Computed properties of InPd4BiSb2 (Cc)

InPd4BiSb2 was built from InPd4Sb3 (Imm2; itself a constructed crystal) by replacing 33.3% of the Sb by Bi in an ordered pattern, then rearranging the In and Sb atoms into a pattern of space group Cc.

How was it computed?
Structure relaxed by r2SCAN in our DFT code. Also run on that structure: the hybrid HSE06 (our DFT code). Relaxed separately: PBEsol (our DFT code) and the machine-learned potential PET-OMat-S.

Computing times, on virtual CPUs of a shared AMD EPYC server
Method | k-points | One run
r2SCAN (our DFT code) | 6×6×5 | 3.9 min on 2 CPUs
r2SCAN (VASP) | 6×6×5 | not given
PBEsol (our DFT code) | 6×6×5 | 2.8 min on 2 CPUs
HSE06 (our DFT code) | 6×6×5 | 2.4 min on 16 CPUs
HISS (our DFT code) | 6×6×5 | 2 min on 16 CPUs
PET-OMat-S | n/a | under 1 s on 1 CPU
PBEsol+DMFT (w2dynamics) | 6×6×4 | not given
One run is the wall time to compute the 16-atom cell from scratch, at fixed geometry with those k-points, plus any analysis of its bands, orbitals and charges, which differs between methods. DMFT's k-points and times are for primitive cells, which can have fewer atoms, and one run covers its bands and all the iterations of its loop.

HSE06 tends to make a metal's bands too wide and its moments too large, so a GGA is often nearer to measurement. The density of states is a broadened average over interpolated bands, and can be 20% or more from the value at the Fermi level itself. The k-mesh alone can make changes of about 3% in the density of states, so its trend here is hardly resolved.

Where are the atoms?
The crystal is monoclinic, Cc (No. 9), with a = 8.164 Å, b = 11.458 Å, c = 8.215 Å, β = 119.6°. Its sites are Pd 4a (0.466, 0.6274, 0.486), 4a (0.482, 0.3683, 0.488), 4a (0.005, 0.6242, 0.011), 4a (0.007, 0.6234, 0.493); Sb 4a (0.158, 0.4867, 0.327), 4a (0.324, 0.2429, 0.162); Bi 4a (0.154, 0.0073, 0.327); In 4a (0.322, 0.2375, 0.664).

What is known of its stability?
At 0 K, PET-OMat-S finds no imaginary vibration at the zone centre.

What does the calculation predict?
Formation energy (eV/atom): r2SCAN gives −0.439, PBEsol gives −0.433, PET-OMat-S gives −0.411
Volume per atom (Å³): r2SCAN gives 20.87, PBEsol gives 20.41, PET-OMat-S gives 21.45
Bulk modulus (GPa): PET-OMat-S gives 92
Density of states within 0.4 eV of E_F (states/eV per atom): r2SCAN gives 0.43, HSE06 gives 0.35, PBEsol gives 0.47

It has no band gap in r2SCAN. It has none in HSE06 or HISS either. Dynamical mean-field theory (PBEsol+DMFT in w2dynamics; U = 5.1 eV and J = 0.7 eV on Pd d; a static U of 2 eV on Sb p) describes the paramagnet at 600 K. Such results depend on U and J, and some true Mott insulators stay metals. The paramagnet is a Fermi liquid. It has a mass enhancement of 1.0 and no large unscreened d moment.